Relaxed point defects in KBeSb (P63/mmc)

Each is one defect in a periodic cell, named by the atoms that it adds and removes. Nearby atoms may have rearranged, and its site needn't be the most stable one. Unless it was free, the lattice is the bulk crystal's, which may come from another functional.

One Sb vacancy (Be18K18Sb17, charge +3), relaxed in r2SCAN:
53
Lattice="0 0 10.7994 12.6438 0 0 6.3219 10.9498 0" pbc="T T T"
K 2.158 3.682 0.083
K 6.325 3.666 0.1
K 10.488 3.677 0.083
K 4.234 7.293 0.093
K 8.42 7.29 0.094
K 12.646 7.354 0.119
K 6.326 10.893 0.086
K 10.588 10.917 0.116
K 14.706 10.918 0.116
Sb 2.105 1.214 2.699
Sb 6.324 1.218 2.696
Sb 10.543 1.214 2.696
Be 4.219 2.437 2.697
Be 8.432 2.437 2.698
Be 12.647 2.439 2.695
Sb 4.221 4.863 2.698
Sb 8.427 4.863 2.7
Sb 12.645 4.863 2.695
Be 6.326 6.09 2.699
Be 10.536 6.085 2.699
Be 14.759 6.085 2.697
Sb 6.324 8.515 2.699
Sb 10.534 8.508 2.698
Sb 14.757 8.508 2.696
Be 8.434 9.733 2.698
Be 12.648 9.736 2.697
Be 16.861 9.734 2.697
K 2.158 3.681 5.314
K 6.323 3.664 5.298
K 10.489 3.677 5.313
K 4.233 7.293 5.304
K 8.419 7.293 5.305
K 12.648 7.353 5.274
K 6.326 10.891 5.314
K 10.585 10.921 5.278
K 14.707 10.921 5.274
Be 2.684 0.889 8.099
Be 9.96 0.887 8.095
Be 6.318 1.186 8.096
Sb 4.276 2.506 8.1
Sb 8.368 2.5 8.092
Be 4.269 4.893 8.099
Be 8.38 4.886 8.096
Be 12.65 5.53 8.097
Sb 6.329 6.098 8.096
Sb 10.443 6.1 8.096
Sb 14.854 6.112 8.098
Be 6.324 8.472 8.096
Be 10.58 8.529 8.098
Be 14.715 8.535 8.095
Sb 8.407 9.649 8.099
Sb 12.647 9.747 8.095
Sb 16.891 9.655 8.094

One interstitial Sb atom (Be18K18Sb19, charge +1), relaxed in r2SCAN:
55
Lattice="0 0 10.7994 12.6438 0 0 6.3219 10.9498 0" pbc="T T T"
K 6.319 3.648 0.004
K 10.462 3.849 0.026
K 14.805 3.831 0.022
K 8.613 7.124 0.05
K 16.694 7.153 0.041
K 12.65 7.343 0.029
K 14.844 10.945 0.001
Sb 12.598 1.427 0.666
Be 4.227 2.457 2.648
Sb 2.089 1.17 2.741
Sb 6.314 1.21 2.681
Be 8.401 2.46 2.676
Be 12.628 2.63 2.744
Sb 4.195 4.851 2.742
Sb 10.525 8.536 2.748
Sb 14.757 8.539 2.737
Be 12.642 9.741 2.709
Sb 10.526 1.19 2.817
Sb 8.435 4.854 2.756
Be 6.317 6.038 2.781
Be 10.527 6.122 2.808
Be 14.757 6.124 2.791
Be 8.401 9.67 2.798
Be 16.881 9.684 2.807
Sb 12.641 5.005 2.876
Sb 6.316 8.435 2.934
K 4.274 0.019 5.436
K 12.649 0.053 5.432
K 8.484 7.221 5.44
K 16.803 7.218 5.44
K 8.381 0.012 5.451
K 6.322 3.641 5.455
K 10.559 3.668 5.486
K 14.728 3.651 5.473
K 12.649 7.367 5.478
Be 6.328 8.479 7.83
Sb 8.461 9.713 7.931
Sb 16.85 9.709 7.96
Be 2.111 1.185 8.119
Be 6.326 1.228 8.149
Be 10.539 1.183 8.124
Sb 4.207 2.435 8.148
Sb 8.447 2.437 8.147
Be 4.211 4.86 8.133
Be 8.438 4.862 8.127
Be 12.649 4.863 8.149
Sb 10.554 6.086 8.113
Sb 14.746 6.086 8.112
Be 10.558 8.511 8.077
Be 14.743 8.512 8.085
Sb 12.645 2.427 8.189
Sb 6.326 6.092 8.164
Sb 12.652 9.754 8.16
K 6.382 9.394 10.577
K 10.473 10.933 10.786

One interstitial Sb atom (Be18K18Sb19, charge +3), loosely relaxed in r2SCAN:
55
Lattice="0 0 10.7994 12.6438 0 0 6.3219 10.9498 0" pbc="T T T"
K 4.284 0.049 0.078
K 0.08 0.066 0.081
K 10.654 3.671 0.089
K 8.498 7.339 0.072
K 12.719 7.332 0.081
K 6.315 3.741 0.179
K 2.293 3.762 0.172
K 4.288 7.28 0.161
K 8.54 0.039 0.391
Sb 2.2 1.266 2.669
Sb 6.383 1.27 2.719
Sb 10.649 1.274 2.74
Be 4.293 2.493 2.729
Be 8.517 2.495 2.717
Be 12.749 2.494 2.695
Sb 8.51 4.916 2.669
Sb 12.74 4.917 2.663
Be 6.409 6.135 2.717
Be 10.624 6.136 2.658
Be 14.842 6.126 2.726
Sb 14.831 8.536 2.726
Sb 6.41 8.554 2.679
Sb 10.614 8.555 2.682
Be 8.519 9.783 2.666
Be 12.711 9.773 2.708
Be 16.958 9.778 2.726
Sb 4.303 4.915 2.782
K 8.478 0.022 5.089
K 10.649 3.881 5.184
K 6.552 10.923 5.208
K 4.247 0.054 5.286
K 2.19 3.709 5.324
K 6.409 3.703 5.338
K 4.297 7.329 5.342
K 8.491 7.321 5.298
K 12.712 7.293 5.294
Sb 10.735 1.382 7.357
Be 6.282 1.155 8.034
Be 14.713 8.556 8.041
Sb 12.561 9.682 7.994
Be 2.281 1.198 8.107
Sb 4.31 2.502 8.107
Be 4.281 4.924 8.115
Be 8.448 4.96 8.114
Be 12.741 5.009 8.117
Sb 10.58 6.048 8.073
Sb 6.365 6.117 8.13
Sb 14.851 6.173 8.137
Be 10.421 8.416 8.075
Be 6.457 8.486 8.083
Sb 8.467 9.772 8.057
Be 14.606 10.881 8.205
Sb 13.031 2.636 8.332
Sb 16.869 9.652 8.298
Sb 8.305 2.454 8.41

Sb in place of one K atom (Be18K17Sb19, charge +2), relaxed in r2SCAN:
54
Lattice="0 0 10.7994 12.6438 0 0 6.3219 10.9498 0" pbc="T T T"
K 8.259 0.005 0.001
Sb 12.187 0.014 0.011
K 2.122 3.632 0.025
K 4.181 7.196 0.022
K 12.618 7.295 0.036
Sb 10.588 1.196 2.391
Be 8.376 2.461 2.54
Sb 6.316 8.572 2.521
Be 12.693 2.459 2.636
Be 6.309 6.073 2.614
Be 16.827 9.701 2.619
Be 8.448 9.76 2.648
Sb 2.102 1.216 2.69
Sb 6.315 1.208 2.676
Be 4.227 2.453 2.696
Sb 4.207 4.871 2.708
Sb 8.429 4.873 2.699
Sb 12.633 4.861 2.733
Be 10.537 6.092 2.698
Be 14.743 6.085 2.715
Sb 10.518 8.513 2.701
Sb 14.733 8.513 2.722
Be 12.624 9.731 2.688
K 0.007 0.002 5.403
K 8.411 0.001 5.397
K 6.318 3.65 5.385
K 14.747 3.649 5.411
K 10.536 3.652 5.405
K 4.218 7.288 5.392
K 8.433 7.307 5.39
K 12.645 7.3 5.413
K 10.539 10.944 5.394
Be 2.132 1.183 8.147
Be 6.307 1.218 8.107
Sb 4.206 2.436 8.09
Sb 8.417 2.436 8.076
Be 4.222 4.859 8.108
Be 8.426 4.865 8.079
Sb 6.322 6.093 8.069
Sb 10.54 6.074 8.085
Sb 14.762 6.078 8.114
Be 10.558 8.495 8.089
Sb 8.44 9.728 8.082
Sb 12.65 9.741 8.118
Be 10.508 1.25 8.193
Be 12.639 4.875 8.194
Be 6.375 8.498 8.169
Sb 12.643 2.378 8.288
Be 14.708 8.49 8.264
Sb 16.918 9.761 8.424
K 6.296 3.658 10.763
K 10.496 3.762 10.785
K 8.444 7.32 10.777
K 10.462 10.948 10.796

Sb in place of one K atom (Be18K17Sb19, charge -2), relaxed in r2SCAN:
54
Lattice="0 0 10.7994 12.6438 0 0 6.3219 10.9498 0" pbc="T T T"
K 4.017 0.001 0.001
Sb 11.404 0.045 0.044
K 10.594 3.575 0.007
K 6.314 3.67 0.011
K 8.342 7.445 0.007
Be 16.944 9.797 2.213
Be 14.769 6.134 2.647
Sb 14.784 8.553 2.646
Sb 6.33 1.219 2.715
Be 4.215 2.446 2.737
Be 12.695 2.449 2.724
Be 8.443 2.456 2.689
Sb 4.218 4.879 2.664
Sb 8.454 4.873 2.71
Sb 12.672 4.882 2.688
Be 6.343 6.107 2.731
Be 10.564 6.093 2.686
Sb 10.545 8.521 2.7
Be 8.422 9.735 2.744
Be 12.664 9.726 2.685
Sb 2.146 1.214 2.815
Sb 10.588 1.279 2.796
Sb 6.351 8.497 2.81
K 4.227 7.312 5.338
K 8.519 0.001 5.403
K 2.122 3.675 5.382
K 6.337 3.65 5.404
K 8.455 7.276 5.414
K 12.67 7.298 5.392
K 10.576 10.947 5.399
K 18.935 10.943 5.397
K 10.541 3.645 5.454
Sb 12.658 2.45 7.98
Sb 8.452 9.735 7.999
Sb 16.902 9.679 8.015
Be 2.087 1.215 8.054
Be 6.333 1.22 8.111
Sb 4.217 2.428 8.099
Be 8.443 4.814 8.141
Be 12.66 4.843 8.069
Be 4.236 4.856 8.109
Sb 6.35 6.065 8.095
Sb 10.539 6.074 8.129
Sb 14.778 6.075 8.097
Be 6.357 8.497 8.066
Be 10.529 8.506 8.059
Be 14.771 8.495 8.11
Sb 12.65 9.727 8.078
Sb 8.458 2.396 8.151
Be 10.607 1.151 8.611
K 2.015 3.491 10.792
K 12.644 7.282 10.789
K 4.29 7.398 10.794
K 14.465 10.931 10.794

Sb in place of one K atom (Be18K17Sb19, charge -4), relaxed in r2SCAN:
54
Lattice="0 0 10.7994 12.6438 0 0 6.3219 10.9498 0" pbc="T T T"
K 10.67 3.433 0.02
K 8.303 7.516 0.009
K 6.354 3.673 0.051
Be 17.054 9.859 2.074
Be 14.769 6.144 2.635
Sb 14.812 8.564 2.566
Be 12.683 9.74 2.627
Sb 6.321 1.237 2.674
Sb 4.224 4.877 2.687
Sb 8.464 4.889 2.726
Sb 12.669 4.893 2.702
Be 10.554 6.113 2.695
Sb 10.553 8.541 2.7
Be 8.415 9.746 2.742
Sb 2.116 1.234 2.815
Be 4.205 2.444 2.751
Be 12.639 2.447 2.752
Be 8.464 2.46 2.755
Be 6.35 6.115 2.752
Sb 6.358 8.492 2.84
Sb 10.535 1.273 2.863
K 8.393 0.037 5.337
K 4.216 7.269 5.339
K 4.237 0.033 5.392
K 2.139 3.674 5.395
K 6.381 3.688 5.449
K 12.685 7.336 5.399
K 18.892 10.911 5.398
K 10.534 3.638 5.489
K 8.399 7.296 5.491
Sb 16.704 9.648 7.706
Sb 8.432 9.77 7.941
Be 2.13 1.233 8.029
Sb 12.68 2.425 7.969
Be 14.689 8.479 7.969
Sb 4.253 2.464 8.09
Be 12.634 4.821 8.064
Sb 14.728 6.048 8.101
Be 10.49 8.537 8.061
Sb 12.604 9.748 8.111
Be 6.357 1.23 8.16
Sb 8.493 2.403 8.23
Be 8.402 4.849 8.247
Be 4.238 4.896 8.153
Sb 10.514 6.079 8.156
Sb 6.312 6.161 8.223
Be 10.687 1.003 8.527
Be 6.209 8.748 8.495
Sb 18.14 10.505 10.569
K 12.63 7.303 10.75
K 4.001 0.026 10.793
K 2.023 3.477 10.794
K 16.817 7.322 10.763
K 14.731 10.921 10.77

Sb in place of one K atom (Be18K17Sb19, charge -1, atomic moments summing to 0.4 μB), relaxed in r2SCAN:
54
Lattice="0 0 10.7994 12.6438 0 0 6.3219 10.9498 0" pbc="T T T"
K 8.166 0.002 0.001
Sb 11.431 0.032 0.001
K 10.601 3.617 0
K 6.316 3.677 0.011
K 4.295 7.344 0.008
K 8.366 7.406 0.023
Be 16.974 9.752 2.319
Sb 14.792 8.547 2.635
Sb 2.106 1.204 2.746
Sb 6.312 1.216 2.711
Sb 10.553 1.261 2.721
Be 4.199 2.44 2.716
Be 8.411 2.457 2.664
Be 12.681 2.457 2.7
Sb 4.217 4.867 2.671
Sb 8.453 4.865 2.726
Sb 12.667 4.879 2.7
Be 10.559 6.092 2.696
Be 14.772 6.119 2.654
Sb 10.553 8.519 2.702
Be 8.43 9.726 2.731
Be 12.669 9.728 2.674
Be 6.342 6.086 2.75
Sb 6.37 8.477 2.84
K 8.494 0.006 5.403
K 6.34 3.644 5.404
K 10.538 3.643 5.439
K 2.136 3.667 5.372
K 8.466 7.279 5.421
K 12.669 7.302 5.389
K 16.862 7.313 5.361
K 10.54 10.948 5.395
K 18.923 10.945 5.398
Sb 12.687 2.468 7.954
Sb 8.433 9.738 8.047
Be 2.101 1.217 8.067
Be 6.34 1.223 8.123
Sb 4.226 2.43 8.094
Be 8.445 4.83 8.139
Be 4.234 4.856 8.104
Be 12.661 4.862 8.058
Sb 6.346 6.07 8.088
Sb 10.541 6.082 8.13
Sb 14.78 6.082 8.094
Be 6.356 8.491 8.093
Be 10.52 8.508 8.079
Be 14.736 8.493 8.138
Sb 12.637 9.733 8.088
Sb 16.878 9.693 8.083
Sb 8.466 2.408 8.167
Be 10.635 1.201 8.502
K 14.687 3.542 10.779
K 12.639 7.277 10.794
K 10.38 10.948 10.797

Sb in place of one K atom (Be18K17Sb19, charge -3, atomic moments summing to 0.4 μB), relaxed in r2SCAN:
54
Lattice="0 0 10.7994 12.6438 0 0 6.3219 10.9498 0" pbc="T T T"
K 10.659 3.474 0.019
K 6.347 3.671 0.041
K 8.327 7.502 0.01
Be 16.993 9.821 2.094
Sb 14.804 8.554 2.609
Sb 6.322 1.226 2.69
Be 4.209 2.445 2.739
Be 12.637 2.442 2.743
Be 8.459 2.461 2.74
Sb 4.216 4.876 2.7
Sb 8.464 4.89 2.728
Sb 12.661 4.881 2.709
Be 6.348 6.109 2.74
Be 10.559 6.114 2.7
Be 14.757 6.135 2.658
Sb 10.543 8.541 2.701
Be 8.411 9.746 2.735
Be 12.677 9.731 2.651
Sb 2.112 1.231 2.773
Sb 10.535 1.257 2.833
Sb 6.345 8.498 2.82
K 4.244 0.027 5.389
K 8.414 0.029 5.36
K 2.134 3.678 5.39
K 4.225 7.29 5.363
K 12.676 7.33 5.406
K 18.92 10.929 5.395
K 10.538 3.636 5.483
K 6.38 3.689 5.453
K 8.405 7.308 5.482
Sb 16.746 9.677 7.802
Sb 8.454 9.774 7.949
Be 2.137 1.237 8.033
Sb 12.694 2.447 7.979
Be 14.688 8.482 8.008
Sb 4.252 2.468 8.087
Be 12.64 4.839 8.07
Be 4.242 4.895 8.143
Sb 14.743 6.058 8.1
Be 10.506 8.535 8.07
Sb 12.616 9.755 8.119
Be 6.354 1.234 8.151
Sb 8.485 2.412 8.213
Be 8.416 4.855 8.229
Sb 6.324 6.149 8.212
Sb 10.523 6.086 8.154
Be 6.264 8.699 8.437
Be 10.675 1.082 8.468
Sb 18.01 10.418 10.482
K 4.039 0.02 10.791
K 2.037 3.515 10.788
K 12.634 7.304 10.77
K 16.809 7.256 10.79
K 14.677 10.949 10.796

Sb in place of one Be atom (Be17K18Sb19, charge +3), loosely relaxed in r2SCAN:
54
Lattice="0 0 10.7994 12.6438 0 0 6.3219 10.9498 0" pbc="T T T"
Sb 2.449 1.091 2.646
Sb 10.175 1.066 2.648
Sb 6.315 1.16 2.698
Be 4.343 2.547 2.698
Be 8.301 2.54 2.698
Sb 4.26 4.905 2.705
Sb 8.401 4.899 2.703
Sb 12.658 5.105 2.669
Be 6.334 6.141 2.705
Be 10.454 6.11 2.697
Be 14.856 6.111 2.698
Sb 6.324 8.548 2.702
Sb 10.557 8.496 2.689
Sb 14.718 8.496 2.69
Be 16.841 9.641 2.694
Be 8.45 9.655 2.691
Be 12.637 9.703 2.694
Sb 12.632 2.362 2.851
K 2.143 3.667 5.438
K 6.325 3.656 5.427
K 10.499 3.664 5.443
K 4.223 7.304 5.412
K 8.423 7.301 5.41
K 12.638 7.324 5.467
K 6.322 10.908 5.462
K 10.584 10.906 5.478
K 14.694 10.904 5.483
Be 2.111 1.239 8.1
Be 6.324 1.238 8.094
Be 10.54 1.239 8.101
Sb 4.214 2.429 8.099
Sb 8.427 2.428 8.106
Sb 12.643 2.433 8.102
Be 4.222 4.887 8.103
Be 8.427 4.886 8.106
Be 12.646 4.892 8.1
Sb 6.321 6.081 8.099
Sb 10.528 6.074 8.104
Sb 14.755 6.074 8.101
Be 6.325 8.536 8.099
Be 10.533 8.526 8.094
Be 14.758 8.526 8.095
Sb 8.428 9.727 8.097
Sb 12.641 9.72 8.085
Sb 16.856 9.728 8.098
K 12.641 7.338 10.716
K 10.602 10.896 10.698
K 14.672 10.892 10.695
K 2.131 3.655 10.777
K 6.323 3.657 10.774
K 10.514 3.653 10.778
K 4.223 7.304 10.788
K 8.417 7.304 10.788
K 6.319 10.941 10.764

Sb in place of one Be atom (Be17K18Sb19, charge +1), loosely relaxed in r2SCAN:
54
Lattice="0 0 10.7994 12.6438 0 0 6.3219 10.9498 0" pbc="T T T"
Sb 2.368 1.108 2.501
Sb 10.264 1.091 2.47
Sb 12.652 5.088 2.545
Sb 6.316 1.185 2.677
Be 4.299 2.505 2.701
Be 8.343 2.498 2.696
Sb 8.413 4.885 2.747
Be 6.331 6.115 2.736
Be 10.479 6.112 2.697
Be 14.823 6.11 2.703
Sb 6.322 8.53 2.73
Sb 10.548 8.508 2.651
Sb 14.727 8.505 2.66
Be 8.442 9.677 2.68
Be 12.64 9.721 2.667
Be 16.846 9.668 2.678
Sb 4.243 4.891 2.752
Sb 12.63 2.377 3.285
K 6.321 3.648 5.438
K 8.434 7.306 5.431
K 12.642 7.304 5.416
K 16.855 7.305 5.433
K 10.539 10.94 5.418
K 14.752 10.945 5.416
K 2.175 3.693 5.492
K 10.464 3.704 5.501
K 6.325 10.858 5.522
Sb 12.644 9.736 8.011
Be 2.103 1.214 8.114
Be 6.32 1.219 8.066
Be 10.538 1.214 8.114
Sb 4.216 2.436 8.105
Sb 8.429 2.436 8.104
Sb 12.646 2.442 8.14
Be 4.221 4.863 8.116
Be 8.421 4.864 8.113
Be 12.644 4.866 8.11
Sb 6.323 6.089 8.117
Sb 10.531 6.088 8.103
Sb 14.759 6.085 8.105
Be 6.321 8.51 8.119
Be 10.534 8.508 8.069
Be 14.752 8.507 8.068
Sb 8.434 9.731 8.103
Sb 16.856 9.732 8.103
K 12.644 7.362 10.678
K 10.619 10.898 10.662
K 14.655 10.889 10.653
K 12.649 0.02 10.788
K 6.323 3.665 10.792
K 10.539 3.66 10.792
K 14.755 3.661 10.793
K 4.224 7.297 10.789
K 8.418 7.296 10.788

K in place of one Sb atom (Be18K19Sb17, charge +2), relaxed in r2SCAN:
54
Lattice="0 0 10.7994 12.6438 0 0 6.3219 10.9498 0" pbc="T T T"
K 2.191 3.72 0.088
K 6.323 3.665 0.073
K 10.46 3.715 0.095
K 4.214 7.294 0.066
K 8.431 7.293 0.067
K 12.646 7.322 0.056
K 6.322 10.839 0.115
K 10.57 10.934 0.076
K 14.713 10.926 0.095
Sb 2.108 1.218 2.695
Sb 6.324 1.214 2.699
Sb 10.536 1.214 2.704
Be 4.223 2.437 2.695
Be 8.428 2.439 2.703
Be 12.645 2.438 2.7
Sb 4.22 4.868 2.696
Sb 8.424 4.87 2.703
Sb 12.646 4.861 2.704
Be 6.324 6.084 2.699
Be 10.542 6.09 2.701
Be 14.752 6.092 2.701
Sb 6.325 8.501 2.699
Sb 10.534 8.51 2.696
Sb 14.753 8.512 2.704
Be 8.436 9.735 2.695
Be 12.645 9.733 2.7
Be 16.858 9.732 2.703
K 2.194 3.716 5.306
K 6.325 3.663 5.325
K 10.455 3.722 5.313
K 4.217 7.294 5.332
K 8.434 7.294 5.333
K 12.644 7.324 5.345
K 6.329 10.834 5.282
K 10.574 10.929 5.312
K 14.717 10.934 5.318
Be 2.648 0.937 8.075
Be 9.981 0.921 8.129
Be 6.328 1.208 8.099
K 12.636 2.284 8.089
Sb 4.304 2.508 8.084
Sb 8.356 2.514 8.114
Be 4.234 4.912 8.089
Be 8.411 4.918 8.107
Be 12.649 5.305 8.096
Sb 6.323 6.1 8.097
Sb 10.49 6.136 8.107
Sb 14.809 6.144 8.092
Be 6.326 8.484 8.099
Be 10.571 8.545 8.104
Be 14.719 8.548 8.097
Sb 8.415 9.674 8.099
Sb 16.882 9.67 8.102
Sb 12.646 9.764 8.1

K in place of one Sb atom (Be18K19Sb17, charge +4), relaxed in r2SCAN:
54
Lattice="0 0 10.7994 12.6438 0 0 6.3219 10.9498 0" pbc="T T T"
K 6.324 3.666 0.108
K 4.231 7.293 0.104
K 8.419 7.292 0.104
K 2.243 3.73 0.188
K 10.403 3.729 0.184
K 12.645 7.359 0.153
K 6.327 10.791 0.185
K 10.592 10.918 0.16
K 14.698 10.918 0.158
Sb 2.108 1.216 2.702
Sb 6.323 1.217 2.699
Sb 10.537 1.214 2.696
Be 4.23 2.44 2.701
Be 8.42 2.44 2.697
Be 12.646 2.436 2.699
Sb 4.234 4.874 2.7
Sb 8.411 4.874 2.7
Sb 12.645 4.862 2.701
Be 6.325 6.086 2.7
Be 10.532 6.092 2.7
Be 14.762 6.093 2.701
Sb 6.324 8.491 2.7
Sb 10.528 8.507 2.7
Sb 14.76 8.508 2.699
Be 8.435 9.727 2.701
Be 12.646 9.732 2.699
Be 16.86 9.725 2.698
K 2.243 3.729 5.215
K 10.403 3.727 5.214
K 12.645 7.359 5.246
K 6.322 10.792 5.213
K 10.592 10.919 5.241
K 14.698 10.918 5.237
K 6.324 3.666 5.291
K 4.23 7.292 5.296
K 8.419 7.293 5.295
Be 2.86 0.8 8.099
Be 9.782 0.794 8.098
Be 6.32 1.181 8.099
K 12.637 2.369 8.102
Sb 4.291 2.534 8.104
Sb 8.361 2.529 8.096
Be 4.281 4.909 8.1
Be 8.369 4.903 8.098
Be 12.65 5.693 8.099
Sb 6.328 6.106 8.099
Sb 10.427 6.102 8.098
Sb 14.871 6.111 8.102
Be 6.323 8.466 8.099
Be 10.584 8.537 8.099
Be 14.705 8.54 8.099
Sb 8.393 9.644 8.1
Sb 16.901 9.645 8.097
Sb 12.646 9.751 8.099

K in place of one Sb atom (Be18K19Sb17, charge +3, atomic moments summing to 0.4 μB), relaxed in r2SCAN:
54
Lattice="0 0 10.7994 12.6438 0 0 6.3219 10.9498 0" pbc="T T T"
K 2.206 3.734 0.107
K 6.323 3.674 0.094
K 10.442 3.741 0.128
K 4.218 7.29 0.083
K 8.432 7.294 0.083
K 12.648 7.331 0.076
K 10.588 10.925 0.114
K 14.699 10.923 0.134
K 6.33 10.802 0.175
Sb 2.108 1.217 2.698
Sb 6.321 1.219 2.7
Sb 10.538 1.217 2.7
Be 4.223 2.441 2.699
Be 8.425 2.441 2.7
Be 12.647 2.44 2.699
Sb 4.223 4.87 2.699
Sb 8.42 4.873 2.701
Sb 12.647 4.864 2.699
Be 6.323 6.08 2.7
Be 10.54 6.092 2.7
Be 14.755 6.091 2.7
Sb 6.323 8.491 2.7
Sb 10.535 8.508 2.699
Sb 14.753 8.507 2.7
Be 8.439 9.728 2.699
Be 12.646 9.733 2.7
Be 16.856 9.727 2.7
K 6.329 10.804 5.224
K 2.204 3.732 5.29
K 6.324 3.674 5.307
K 10.442 3.742 5.275
K 4.218 7.289 5.316
K 8.433 7.294 5.317
K 12.647 7.331 5.323
K 10.59 10.926 5.281
K 14.701 10.924 5.268
Be 9.821 0.844 8.106
Be 2.764 0.894 8.091
Be 6.33 1.207 8.099
K 12.579 2.155 8.102
Sb 4.31 2.547 8.099
Sb 8.358 2.555 8.101
Be 4.247 4.942 8.097
Be 8.418 4.95 8.101
Be 12.657 5.334 8.097
Sb 6.334 6.111 8.099
Sb 10.492 6.148 8.099
Sb 14.821 6.149 8.097
Be 6.333 8.481 8.099
Be 10.579 8.565 8.1
Be 14.718 8.558 8.099
Sb 8.399 9.685 8.096
Sb 16.903 9.673 8.101
Sb 12.652 9.772 8.099

K in place of one Sb atom (Be18K19Sb17, charge +1, atomic moments summing to 0.3 μB), relaxed in r2SCAN:
54
Lattice="0 0 10.7994 12.6438 0 0 6.3219 10.9498 0" pbc="T T T"
K 2.208 3.718 0.045
K 6.312 3.685 0.029
K 4.214 7.272 0.03
K 8.432 7.28 0.035
K 12.646 7.313 0.027
K 10.455 3.724 0.075
K 6.338 10.838 0.098
K 10.564 10.942 0.06
K 14.723 10.937 0.071
Sb 2.105 1.217 2.698
Sb 6.321 1.216 2.701
Sb 10.539 1.216 2.705
Be 4.219 2.438 2.697
Be 8.427 2.438 2.702
Be 12.646 2.438 2.702
Sb 4.221 4.867 2.694
Sb 8.422 4.867 2.699
Sb 12.645 4.86 2.7
Be 6.323 6.082 2.697
Be 10.542 6.088 2.7
Be 14.752 6.088 2.698
Sb 6.322 8.499 2.698
Sb 10.535 8.51 2.7
Sb 14.753 8.51 2.702
Be 8.436 9.735 2.698
Be 12.644 9.734 2.701
Be 16.857 9.732 2.7
K 2.208 3.722 5.335
K 10.445 3.729 5.337
K 6.332 10.829 5.298
K 10.558 10.944 5.348
K 14.718 10.939 5.331
K 6.323 3.685 5.365
K 4.218 7.271 5.366
K 8.436 7.281 5.363
K 12.64 7.313 5.372
Be 9.99 0.928 8.092
Be 2.625 0.957 8.133
Be 6.32 1.219 8.098
K 12.626 2.269 8.087
Sb 4.293 2.516 8.075
Sb 8.36 2.516 8.122
Be 4.245 4.919 8.099
Be 8.414 4.925 8.101
Be 12.653 5.288 8.1
Sb 6.33 6.098 8.098
Sb 10.492 6.135 8.116
Sb 14.813 6.135 8.085
Be 6.334 8.484 8.099
Be 10.569 8.541 8.094
Be 14.72 8.537 8.101
Sb 8.418 9.677 8.086
Sb 16.882 9.669 8.11
Sb 12.648 9.766 8.1

Be in place of one Sb atom (Be19K18Sb17, charge +2, atomic moments summing to 0.5 μB), loosely relaxed in r2SCAN:
54
Lattice="0 0 10.7994 12.6438 0 0 6.3219 10.9498 0" pbc="T T T"
K 2.12 3.655 0.04
K 10.531 3.656 0.045
K 4.227 0.011 0.058
K 8.421 0.007 0.056
K 6.325 3.652 0.053
K 4.228 7.304 0.07
K 8.421 7.299 0.069
K 12.645 7.356 0.101
K 6.323 10.871 0.131
Sb 2.109 1.212 2.699
Sb 6.32 1.215 2.698
Sb 10.539 1.217 2.7
Be 4.216 2.43 2.698
Be 8.427 2.426 2.701
Be 12.647 2.429 2.7
Sb 4.212 4.86 2.699
Sb 8.438 4.856 2.702
Sb 12.643 4.862 2.7
Be 6.326 6.064 2.699
Be 10.535 6.082 2.7
Be 14.754 6.078 2.698
Sb 6.32 8.499 2.7
Sb 10.535 8.521 2.701
Sb 14.756 8.516 2.698
Be 8.431 9.722 2.7
Be 12.647 9.736 2.699
Be 16.857 9.727 2.699
K 4.229 0.009 5.338
K 8.42 0.01 5.344
K 6.323 3.652 5.346
K 4.226 7.3 5.327
K 8.422 7.303 5.332
K 12.645 7.356 5.299
K 6.323 10.871 5.269
K 2.116 3.657 5.357
K 10.528 3.655 5.356
Be 2.168 1.227 8.097
Be 6.321 1.234 8.099
Be 10.481 1.221 8.102
Be 12.642 1.735 8.1
Sb 4.214 2.448 8.099
Sb 8.435 2.442 8.099
Be 4.263 4.862 8.098
Be 8.385 4.853 8.101
Be 12.647 5.344 8.099
Sb 6.33 6.1 8.099
Sb 10.453 6.119 8.1
Sb 14.835 6.124 8.098
Be 6.32 8.502 8.099
Be 10.568 8.587 8.1
Be 14.733 8.582 8.099
Sb 8.386 9.752 8.1
Sb 12.651 9.774 8.099
Sb 16.903 9.755 8.099

Be in place of one K atom (Be19K17Sb18, charge +1), relaxed in r2SCAN:
54
Lattice="0 0 10.7994 12.6438 0 0 6.3219 10.9498 0" pbc="T T T"
Be 0.011 0.002 2.273
Sb 6.323 1.183 2.624
Be 4.299 2.48 2.604
Be 8.358 2.472 2.601
Sb 12.641 4.839 2.643
Sb 4.203 4.873 2.62
Sb 8.444 4.866 2.619
Be 6.327 6.01 2.598
Be 10.546 6.08 2.629
Be 14.742 6.075 2.628
Sb 10.531 8.509 2.65
Sb 14.751 8.502 2.649
Be 12.644 9.72 2.633
Sb 2.127 1.211 2.699
Sb 10.528 1.208 2.696
Be 12.648 2.415 2.65
Sb 6.317 8.512 2.685
Be 8.438 9.729 2.659
Be 16.844 9.726 2.661
K 6.324 3.653 5.392
K 10.537 3.68 5.41
K 14.751 3.686 5.412
K 8.453 7.29 5.412
K 12.644 7.298 5.391
K 16.838 7.29 5.409
K 10.567 10.935 5.419
K 14.727 10.934 5.416
K 0.003 0 5.563
Sb 4.209 2.439 8.048
Sb 12.648 2.448 8.03
Be 12.643 4.866 8.044
Be 10.531 8.525 8.045
Be 14.76 8.522 8.045
Sb 8.431 9.739 8.035
Sb 16.86 9.743 8.033
Be 2.092 1.209 8.061
Be 6.321 1.222 8.06
Be 10.556 1.212 8.06
Sb 8.438 2.436 8.05
Be 4.218 4.868 8.06
Be 8.43 4.865 8.062
Sb 6.326 6.097 8.056
Sb 10.536 6.094 8.068
Sb 14.756 6.091 8.069
Be 6.321 8.533 8.063
Sb 12.648 9.744 8.071
K 10.588 3.589 10.693
K 14.701 3.591 10.691
K 6.324 3.65 10.679
K 12.643 7.3 10.712
K 8.408 7.376 10.691
K 16.88 7.376 10.692
K 10.466 10.936 10.691
K 14.827 10.933 10.688
